Relaxed surfaces of Ti4MgBe2N6 (R3m)

Miller indices refer to the conventional cell with roughly a = 3.0 Å, c = 44.6 Å. A slab's termination, or an adsorbate's site, needn't be the most stable one. Unless it was free, the lattice is the bulk crystal's, which may come from another functional.

A (0 1 -1 11) slab (10 Be, 5 Mg, 30 N and 20 Ti atoms), relaxed in r2SCAN with the first 17 atoms held:
65
Lattice="2.9781 0 0 1.489 17.6664 0 0 0 24.8485" pbc="T T F"
Ti 2.978 2.721 10.572
Be 2.978 0.126 10.963
Be 1.489 15.754 11.707
Mg 1.489 13.219 12.136
N 2.978 11.705 12.195
N 2.978 14.959 12.221
Ti 1.489 10.235 12.281
Ti 1.489 7.272 12.438
N 2.978 8.75 12.357
Ti 1.489 4.234 12.549
N 2.978 5.755 12.495
N 2.978 2.767 12.637
N 1.489 17.297 12.685
Ti 1.489 1.341 12.751
Be 2.978 16.411 13.142
Be 2.978 14.373 13.885
Mg 2.978 11.838 14.314
Be 2.978 0.798 7.662
Mg 1.489 15.896 7.749
N 2.978 14.42 7.79
N 1.489 0.052 7.873
N 2.978 11.515 7.941
Ti 1.489 13.006 8.026
N 2.978 8.513 8.072
N 2.978 5.526 8.179
Ti 1.489 10.018 8.166
Ti 1.489 7.03 8.308
N 2.978 2.352 8.394
Ti 1.489 4.13 8.448
Be 1.489 1.577 8.839
Be 2.978 17.128 9.543
N 1.489 13.095 9.977
Mg 2.978 14.615 9.96
N 1.489 16.332 10.035
Ti 2.978 11.569 10.113
Ti 2.978 8.676 10.242
N 1.489 10.124 10.172
N 1.489 7.141 10.298
Ti 2.978 5.604 10.374
N 1.489 0.998 10.536
N 1.489 4.15 10.46
N 1.489 10.309 14.386
N 1.489 13.591 14.354
N 1.489 7.372 14.54
Ti 2.978 8.868 14.51
Ti 2.978 5.889 14.616
Ti 2.978 2.861 14.715
N 1.489 4.367 14.688
N 1.489 1.393 14.814
N 2.978 15.92 14.85
Ti 1.489 17.59 14.957
Be 1.489 15.01 15.307
Be 1.489 12.943 16.01
Ti 1.489 7.435 16.54
N 2.978 12.246 16.496
N 2.978 8.891 16.599
Mg 1.489 10.479 16.571
Ti 1.489 4.478 16.671
Ti 1.489 1.48 16.81
N 2.978 5.949 16.794
N 2.978 3 16.89
Ti 2.978 16.339 16.933
N 1.489 14.582 17.007
N 2.978 0.029 17.145
Be 2.978 13.748 17.208

A (0 1 -1 14) slab (12 Be, 6 Mg, 36 N and 24 Ti atoms), relaxed in r2SCAN with the first 31 atoms held:
78
Lattice="2.9781 0 0 0 19.1712 0 0 0 26.8831" pbc="T T F"
N 1.489 3.899 11.215
Ti 0 5.384 11.308
N 1.489 6.854 11.39
Be 0 10.932 11.365
Mg 0 8.365 11.503
N 1.489 10.083 11.785
N 0 12.355 12.512
Ti 1.489 14.046 12.772
N 0 15.476 12.821
Be 1.489 11.422 12.865
Ti 1.489 16.943 12.9
N 0 18.46 13.019
Ti 1.489 0.803 13.135
N 0 2.28 13.223
Ti 1.489 3.765 13.316
N 0 5.235 13.397
Be 1.489 9.313 13.372
Mg 1.489 6.745 13.511
N 0 8.464 13.793
N 1.489 10.735 14.52
Ti 0 12.426 14.779
N 1.489 13.857 14.828
Be 0 9.803 14.873
Ti 0 15.324 14.907
N 1.489 16.841 15.026
Ti 0 18.355 15.143
N 1.489 0.661 15.23
Ti 0 2.146 15.323
N 1.489 3.616 15.405
Be 0 7.694 15.38
Mg 0 5.126 15.518
Be 0 13.185 7.535
N 1.489 13.327 7.796
Be 1.489 14.905 8.381
N 0 15.786 8.557
N 0 18.792 8.742
Ti 1.489 17.363 8.832
N 0 2.571 8.946
Ti 1.489 1.085 9.031
Ti 1.489 4.04 9.215
N 0 5.556 9.155
N 0 8.437 9.348
Be 1.489 12.515 9.339
Ti 1.489 7.032 9.405
Mg 1.489 9.965 9.495
N 0 11.674 9.784
N 1.489 13.96 10.619
Ti 0 15.62 10.691
N 1.489 17.093 10.801
Be 0 13.038 10.858
Ti 0 18.565 10.931
N 1.489 0.93 11.002
Ti 0 2.464 11.129
N 1.489 6.88 15.748
N 0 9.126 16.516
Ti 1.489 10.76 16.811
N 0 12.231 16.828
Be 1.489 8.175 16.856
Ti 1.489 13.696 16.883
N 0 15.195 17.051
Ti 1.489 16.703 17.096
N 0 18.184 17.244
Be 1.489 6.069 17.302
Ti 1.489 0.531 17.35
N 0 1.995 17.505
Mg 1.489 3.605 17.621
N 0 5.319 17.694
N 1.489 7.555 18.499
Be 0 6.692 18.605
Ti 0 9.283 18.629
Ti 0 12.071 18.823
N 1.489 10.606 18.998
Ti 0 15.041 19.013
N 1.489 13.573 19.075
Ti 0 17.974 19.206
N 1.489 16.479 19.279
N 1.489 0.186 19.471
Mg 0 1.632 19.681

A (0001) slab (2 Be, 1 Mg, 6 N and 4 Ti atoms), relaxed in r2SCAN with the first 5 atoms held:
13
Lattice="2.9781 0 0 -1.489 2.5791 0 0 0 28.2988" pbc="T T F"
Ti 1.489 0.86 11.669
N 0 1.719 12.925
Ti 0 0 14.176
N 1.489 0.86 15.381
Ti 0 1.719 16.595
Be 0 0 7.45
N 1.489 0.86 7.749
Ti 0 1.719 9.321
N 0 0 10.481
N 0 0 17.745
Mg 1.489 0.86 19.093
N 0 1.719 20.545
Be 0 0 20.881

A (01-18) slab (10 Be, 5 Mg, 30 N and 20 Ti atoms), relaxed in r2SCAN with the first 26 atoms held:
65
Lattice="2.9781 0 0 0 16.4309 0 0 0 26.9848" pbc="T T F"
Ti 1.489 0.131 11.293
Be 0 10.358 11.273
N 0 15.12 11.575
N 1.489 9.638 11.888
Ti 1.489 13.721 11.877
Mg 0 7.902 12.035
N 0 12.018 12.038
N 1.489 6.41 12.294
Ti 0 4.965 12.574
Be 1.489 11.2 12.608
N 1.489 3.502 12.846
Ti 0 2.048 13.123
N 1.489 0.552 13.38
Be 1.489 9.279 13.616
Ti 0 15.482 13.635
N 1.489 14.04 13.917
N 0 8.559 14.23
Ti 0 12.642 14.219
Mg 1.489 6.823 14.377
N 1.489 10.938 14.38
N 0 5.331 14.636
Ti 1.489 3.885 14.916
Be 0 10.121 14.95
N 0 2.423 15.189
Ti 1.489 0.968 15.465
N 0 15.903 15.722
Mg 0 9.768 6.975
N 1.489 8.4 7.513
Ti 0 7.088 7.983
N 1.489 5.597 8.114
Ti 0 4.165 8.529
N 1.489 2.68 8.632
Ti 0 1.246 9.059
Be 1.489 11.502 9.134
N 1.489 16.181 9.136
N 0 10.755 9.537
Mg 1.489 9.008 9.613
Ti 0 14.829 9.583
N 1.489 13.101 9.759
N 0 7.489 9.891
Ti 1.489 5.99 10.253
Be 0 12.352 10.296
N 0 4.567 10.498
Ti 1.489 3.139 10.761
N 0 1.629 11.018
Be 0 8.114 15.89
Ti 1.489 14.407 15.964
N 0 12.973 16.238
N 1.489 7.468 16.432
Ti 1.489 11.536 16.525
N 0 9.909 16.717
N 1.489 4.151 17.025
Mg 0 5.828 16.988
Ti 0 2.775 17.157
Be 1.489 8.871 17.301
N 1.489 1.3 17.604
Ti 0 16.265 17.683
N 1.489 14.835 18.097
Ti 0 13.315 18.194
Ti 0 10.51 18.678
N 1.489 11.904 18.672
N 1.489 8.969 19.018
N 0 6.418 19.224
Be 0 8.052 19.217
Be 1.489 6.166 19.39
